Relaxed surfaces of PdSn4 (Ccce)

Miller indices refer to the conventional cell with roughly a = 6.5 Å, b = 11.6 Å, c = 6.4 Å. A slab's termination, or an adsorbate's site, needn't be the most stable one. Unless it was free, the lattice is the bulk crystal's, which may come from another functional.

A (010) slab (6 Pd and 24 Sn atoms), relaxed in r2SCAN:
30
Lattice="6.4777 0 0 0 6.4416 0 0 0 28.7584" pbc="T T F"
Sn 5.366 0.523 7.236
Sn 1.112 2.698 7.236
Sn 4.351 3.744 7.236
Sn 2.127 5.919 7.236
Pd 3.239 1.61 8.746
Pd 0 4.831 8.746
Sn 1.062 0.563 10.048
Sn 5.415 2.657 10.048
Sn 2.176 3.784 10.048
Sn 4.301 5.878 10.048
Sn 2.128 0.529 12.928
Sn 4.35 2.692 12.928
Sn 1.111 3.749 12.928
Sn 5.366 5.913 12.928
Pd 0 1.61 14.379
Pd 3.239 4.831 14.379
Sn 4.35 0.529 15.831
Sn 2.128 2.692 15.831
Sn 5.366 3.749 15.831
Sn 1.111 5.913 15.831
Sn 5.415 0.563 18.711
Sn 1.062 2.657 18.711
Sn 4.301 3.784 18.711
Sn 2.176 5.878 18.711
Pd 3.239 1.61 20.012
Pd 0 4.831 20.012
Sn 1.112 0.523 21.523
Sn 5.366 2.698 21.523
Sn 2.127 3.744 21.523
Sn 4.351 5.919 21.523

A (041) slab (8 Pd and 32 Sn atoms), relaxed in r2SCAN:
40
Lattice="6.4777 0 0 3.2388 14.1223 0 0 0 25.2753" pbc="T T F"
Sn 4.817 8.678 7.438
Sn 8.303 8.924 7.387
Pd 6.445 10.707 8.263
Sn 4.822 12.96 8.301
Sn 1.67 6.074 8.496
Sn 4.714 5.874 8.57
Sn 8.412 12.432 8.757
Sn 1.726 2.943 9.709
Pd 3.251 8.083 9.743
Sn 4.917 2.675 9.874
Sn 4.275 10.555 9.956
Sn 7.613 9.618 10.426
Pd 6.494 5.046 10.585
Sn 1.4 0.193 10.974
Sn 5.47 7.57 11.179
Sn 7.711 13.752 11.334
Sn 2.138 6.522 11.597
Pd 3.264 2.032 12.089
Sn 4.387 4.52 12.316
Sn 5.366 11.671 12.511
Sn 1.111 3.683 12.765
Sn 8.568 10.834 12.96
Pd 3.213 13.322 13.186
Sn 4.339 8.833 13.678
Sn 5.244 1.602 13.942
Sn 7.485 7.784 14.096
Sn 1.839 1.039 14.301
Pd 6.462 10.308 14.691
Sn 5.342 5.736 14.849
Sn 2.203 4.8 15.319
Sn 8.039 12.679 15.401
Pd 3.227 7.272 15.532
Sn 4.752 12.412 15.566
Sn 4.543 2.922 16.518
Sn 8.242 9.481 16.706
Sn 4.808 9.28 16.779
Sn 1.655 2.394 16.975
Pd 6.51 4.648 17.013
Sn 1.661 6.677 17.837
Sn 4.652 6.43 17.888

A (130) slab (8 Pd and 32 Sn atoms), relaxed in r2SCAN:
40
Lattice="6.4416 0 0 0 11.3081 0 0 0 27.2467" pbc="T T F"
Sn 3.389 0.656 7.403
Sn 6.402 0.875 7.433
Sn 6.434 7.765 7.946
Pd 1.544 10.065 8.08
Sn 3.535 8.312 8.308
Sn 3.265 3.371 8.818
Sn 6.326 3.523 8.915
Sn 5.783 10.037 9.731
Pd 4.851 1.232 9.811
Sn 2.703 10.964 10.33
Sn 3.418 6.167 10.387
Sn 0.304 6.609 10.723
Pd 1.605 4.12 11.061
Sn 0.586 1.575 11.383
Sn 3.728 2.471 11.914
Sn 2.603 8.585 12.11
Pd 4.812 6.874 12.736
Sn 5.931 9.422 12.671
Sn 5.963 4.329 12.947
Sn 2.719 5.122 13.437
Sn 3.723 0.091 13.81
Sn 0.479 0.885 14.3
Pd 1.629 9.648 14.511
Sn 0.511 7.1 14.575
Sn 3.838 7.937 15.137
Sn 2.713 2.742 15.333
Sn 5.856 3.638 15.864
Pd 4.837 1.093 16.185
Sn 6.137 9.913 16.524
Sn 3.739 5.558 16.917
Sn 3.024 10.355 16.86
Pd 1.591 3.981 17.436
Sn 0.658 6.485 17.516
Sn 0.115 1.691 18.332
Sn 3.176 1.843 18.429
Sn 2.906 8.21 18.939
Pd 4.897 6.457 19.167
Sn 0.008 8.757 19.301
Sn 0.039 4.338 19.814
Sn 3.053 4.558 19.844
